Relaxed structures: CsNaPtAs2

Films of CsNaPtAs2 with (100) faces were cut to different thicknesses. Each has the bulk's composition, and bare surfaces. Indices refer to the conventional cell of the ordered crystal (Cmcm). The in-plane lattice was held at the bulk's, and all atoms relaxed.

CsNaPtAs2 (Cmcm), relaxed in PBEsol:
{"group": "Cmcm", "cell": {"a": 6.782, "b": 12.718, "c": 6.157}, "sites": [["As", "8g", 0.1791, 0.1218, 0.75], ["Cs", "4c", 0, 0.3999, 0.75], ["Na", "4c", 0, 0.2002, 0.25], ["Pt", "4a", 0, 0, 0]]}

CsNaPtAs2 (Cmcm), relaxed in r2SCAN:
{"group": "Cmcm", "cell": {"a": 6.902, "b": 12.78, "c": 6.252}, "sites": [["As", "8g", 0.1751, 0.121, 0.75], ["Cs", "4c", 0, 0.4001, 0.75], ["Na", "4c", 0, 0.199, 0.25], ["Pt", "4a", 0, 0, 0]]}

The (100) surface of CsNaPtAs2 (Cmcm), 6.8 Å film, relaxed in HSE06:
20
Lattice="12.7226 0 0 0 6.3338 0 0 0 18.8199" pbc="T T F"
Cs 10.499 1.583 6.272
Cs 2.224 4.75 6.272
As 1.476 1.583 7.479
As 11.246 4.75 7.479
Pt 0 0 8.696
Na 4.347 1.583 8.66
Pt 0 3.167 8.696
Na 8.376 4.75 8.66
As 7.83 1.583 8.9
As 4.893 4.75 8.9
As 1.468 1.583 9.92
As 11.254 4.75 9.92
Pt 6.361 0 10.124
Pt 6.361 3.167 10.124
Na 10.708 1.583 10.159
Na 2.014 4.75 10.159
As 7.838 1.583 11.341
As 4.885 4.75 11.341
Cs 4.138 1.583 12.548
Cs 8.585 4.75 12.548

The (100) surface of CsNaPtAs2 (Cmcm), 6.8 Å film, relaxed in PBEsol:
20
Lattice="12.7178 0 0 0 6.1566 0 0 0 18.8199" pbc="T T F"
Cs 10.523 1.539 6.306
Cs 2.194 4.618 6.306
As 1.512 1.539 7.509
As 11.206 4.618 7.509
Na 4.337 1.539 8.649
Na 8.381 4.617 8.649
Pt 0 0 8.717
Pt 0 3.078 8.717
As 7.856 1.539 8.852
As 4.862 4.617 8.852
As 1.497 1.539 9.968
As 11.221 4.618 9.968
Pt 6.359 0 10.103
Pt 6.359 3.078 10.103
Na 10.696 1.539 10.171
Na 2.022 4.618 10.171
As 7.871 1.539 11.31
As 4.847 4.617 11.31
Cs 4.165 1.539 12.514
Cs 8.553 4.617 12.514

The (100) surface of CsNaPtAs2 (Cmcm), 6.8 Å film, relaxed in r2SCAN:
20
Lattice="12.7847 0 0 0 6.2497 0 0 0 18.8199" pbc="T T F"
Cs 10.573 1.562 6.247
Cs 2.212 4.687 6.247
As 1.506 1.562 7.515
As 11.279 4.687 7.515
Pt 0 0 8.718
Na 4.364 1.562 8.673
Pt 0 3.125 8.718
Na 8.421 4.687 8.673
As 7.885 1.562 8.858
As 4.899 4.687 8.858
As 1.493 1.562 9.962
As 11.292 4.687 9.962
Pt 6.392 0 10.102
Na 10.756 1.562 10.147
Pt 6.392 3.125 10.102
Na 2.029 4.687 10.147
As 7.898 1.562 11.305
As 4.887 4.687 11.305
Cs 4.18 1.562 12.573
Cs 8.604 4.687 12.573

The (100) surface of CsNaPtAs2 (Cmcm), 10.2 Å film, relaxed in HSE06:
30
Lattice="12.7226 0 0 0 6.3338 0 0 0 22.2109" pbc="T T F"
Na 4.844 1.583 6.091
Na 7.878 4.75 6.091
As 7.909 1.584 6.523
As 4.814 4.751 6.523
Pt 6.362 0 7.838
Cs 11.258 1.583 7.819
Pt 6.361 3.167 7.838
Cs 1.465 4.75 7.819
As 7.856 1.584 8.939
As 4.867 4.751 8.939
As 1.494 1.583 9.892
As 11.229 4.75 9.892
Pt 0 0 11.105
Cs 4.955 1.583 11.105
Na 10.115 1.583 11.105
Pt 0 3.167 11.105
Na 2.608 4.75 11.105
Cs 7.767 4.75 11.105
As 1.494 1.583 12.318
As 11.229 4.75 12.318
As 7.856 1.583 13.272
As 4.867 4.75 13.272
Pt 6.361 0 14.373
Cs 11.258 1.584 14.392
Pt 6.362 3.167 14.373
Cs 1.465 4.751 14.392
As 7.909 1.583 15.688
As 4.814 4.75 15.688
Na 4.844 1.584 16.12
Na 7.878 4.751 16.12

The (100) surface of CsNaPtAs2 (Cmcm), 10.2 Å film, relaxed in PBEsol:
30
Lattice="12.7178 0 0 0 6.1566 0 0 0 22.2109" pbc="T T F"
Na 4.773 1.539 6.206
Na 7.945 4.618 6.206
As 7.923 1.539 6.595
As 4.795 4.617 6.595
Pt 6.359 0 7.941
Cs 11.269 1.539 7.865
Pt 6.359 3.078 7.941
Cs 1.449 4.618 7.865
As 7.903 1.539 9.028
As 4.815 4.617 9.028
As 1.535 1.539 9.881
As 11.183 4.617 9.881
Pt 0 0 11.105
Cs 4.959 1.539 11.105
Na 10.141 1.539 11.105
Pt 0 3.078 11.105
Na 2.577 4.617 11.105
Cs 7.759 4.617 11.105
As 1.535 1.539 12.33
As 11.183 4.617 12.33
As 7.903 1.539 13.183
As 4.815 4.618 13.183
Pt 6.359 0 14.27
Cs 11.269 1.539 14.346
Pt 6.359 3.078 14.27
Cs 1.449 4.617 14.346
As 7.923 1.54 15.616
As 4.795 4.618 15.616
Na 4.773 1.539 16.005
Na 7.945 4.617 16.005

The (100) surface of CsNaPtAs2 (Cmcm), 10.2 Å film, relaxed in r2SCAN:
30
Lattice="12.7847 0 0 0 6.2497 0 0 0 22.2109" pbc="T T F"
Na 4.87 1.564 6.125
Na 7.915 4.689 6.125
As 7.958 1.561 6.524
As 4.827 4.686 6.524
Cs 11.331 1.563 7.816
Cs 1.454 4.688 7.816
Pt 6.391 0 7.883
Pt 6.393 3.124 7.883
As 7.923 1.562 8.953
As 4.861 4.687 8.953
As 1.527 1.562 9.89
As 11.258 4.687 9.89
Pt 0 0 11.105
Cs 4.994 1.562 11.105
Na 10.189 1.562 11.105
Pt 0 3.125 11.105
Na 2.596 4.687 11.105
Cs 7.79 4.687 11.105
As 1.527 1.562 12.321
As 11.258 4.687 12.321
As 7.923 1.563 13.258
As 4.861 4.688 13.258
Pt 6.393 0 14.328
Pt 6.391 3.125 14.328
Cs 11.331 1.561 14.395
Cs 1.454 4.686 14.395
As 7.958 1.564 15.687
As 4.827 4.689 15.687
Na 4.87 1.561 16.086
Na 7.915 4.685 16.086

The (100) surface of CsNaPtAs2 (Cmcm), 13.6 Å film, relaxed in HSE06:
40
Lattice="12.7226 0 0 0 6.3338 0 0 0 25.602" pbc="T T F"
As 7.772 1.583 6.757
As 4.95 4.75 6.757
Na 4.102 1.583 7.545
Cs 11.233 1.583 7.483
Cs 1.489 4.75 7.483
Na 8.621 4.75 7.545
Pt 6.361 0 8.057
Pt 6.361 3.167 8.057
As 7.928 1.583 9.186
As 4.794 4.75 9.186
As 1.517 1.583 9.429
As 11.206 4.75 9.429
Pt 0 0 10.634
Pt 0 3.167 10.634
Na 10.227 1.583 11.027
Na 2.495 4.75 11.027
Cs 5.084 1.583 11.239
Cs 7.639 4.75 11.239
As 1.49 1.583 11.848
As 11.232 4.75 11.848
As 7.852 1.583 13.754
As 4.871 4.75 13.754
Cs 11.445 1.583 14.363
Cs 1.278 4.75 14.363
Na 3.866 1.583 14.575
Na 8.857 4.75 14.575
Pt 6.361 0 14.968
Pt 6.361 3.167 14.968
As 7.878 1.583 16.173
As 4.844 4.75 16.173
As 1.567 1.583 16.416
As 11.155 4.75 16.416
Pt 0 0 17.545
Pt 0 3.167 17.545
Cs 4.872 1.583 18.119
Na 10.463 1.583 18.057
Na 2.259 4.75 18.057
Cs 7.851 4.75 18.119
As 1.411 1.583 18.845
As 11.311 4.75 18.845

The (100) surface of CsNaPtAs2 (Cmcm), 13.6 Å film, relaxed in PBEsol:
40
Lattice="12.7178 0 0 0 6.1566 0 0 0 25.602" pbc="T T F"
As 7.811 1.538 6.794
As 4.907 4.617 6.794
Na 4.062 1.538 7.588
Na 8.655 4.616 7.588
Cs 11.257 1.538 7.7
Cs 1.461 4.617 7.7
Pt 6.359 3.077 8.101
Pt 6.359 6.156 8.101
As 7.97 1.538 9.237
As 4.748 4.617 9.237
As 1.556 1.538 9.585
As 11.162 4.617 9.585
Pt 0 3.078 10.803
Pt 0 6.156 10.803
Cs 5.09 1.539 11.208
Na 10.185 1.539 11.173
Na 2.533 4.617 11.173
Cs 7.628 4.617 11.208
As 1.532 1.538 12.023
As 11.186 4.617 12.023
As 7.891 1.54 13.579
As 4.827 4.618 13.579
Na 3.826 1.54 14.429
Cs 11.449 1.54 14.394
Cs 1.269 4.618 14.394
Na 8.892 4.618 14.429
Pt 6.359 0.001 14.799
Pt 6.359 3.079 14.799
As 7.915 1.54 16.017
As 4.803 4.618 16.017
As 1.611 1.54 16.365
As 11.107 4.618 16.365
Pt 0 0.001 17.501
Pt 0 3.079 17.501
Cs 4.898 1.54 17.902
Cs 7.82 4.618 17.902
Na 10.421 1.54 18.014
Na 2.297 4.619 18.014
As 1.452 1.54 18.808
As 11.266 4.618 18.808

The (100) surface of CsNaPtAs2 (Cmcm), 13.6 Å film, relaxed in r2SCAN:
40
Lattice="12.7847 0 0 0 6.2497 0 0 0 25.602" pbc="T T F"
As 7.834 1.562 6.76
As 4.95 4.687 6.76
Cs 11.318 1.562 7.527
Cs 1.467 4.687 7.527
Na 4.123 1.562 7.561
Na 8.662 4.687 7.561
Pt 6.392 0 8.065
Pt 6.392 3.125 8.065
As 7.999 1.562 9.192
As 4.785 4.687 9.192
As 1.551 1.562 9.481
As 11.234 4.687 9.481
Pt 0 0 10.691
Pt 0 3.125 10.691
Na 10.279 1.562 11.067
Na 2.506 4.687 11.067
Cs 5.126 1.562 11.242
Cs 7.659 4.687 11.242
As 1.526 1.563 11.906
As 11.259 4.687 11.906
As 7.918 1.562 13.696
As 4.866 4.687 13.696
Cs 11.518 1.563 14.36
Cs 1.267 4.687 14.36
Na 3.887 1.562 14.535
Na 8.898 4.687 14.535
Pt 6.392 0 14.911
Pt 6.392 3.125 14.911
As 7.943 1.562 16.121
As 4.842 4.687 16.121
As 1.607 1.562 16.41
As 11.178 4.687 16.41
Pt 0 0 17.537
Pt 0 3.125 17.537
Na 10.515 1.563 18.041
Na 2.27 4.687 18.041
Cs 4.926 1.562 18.075
Cs 7.859 4.687 18.075
As 1.442 1.563 18.842
As 11.343 4.687 18.842
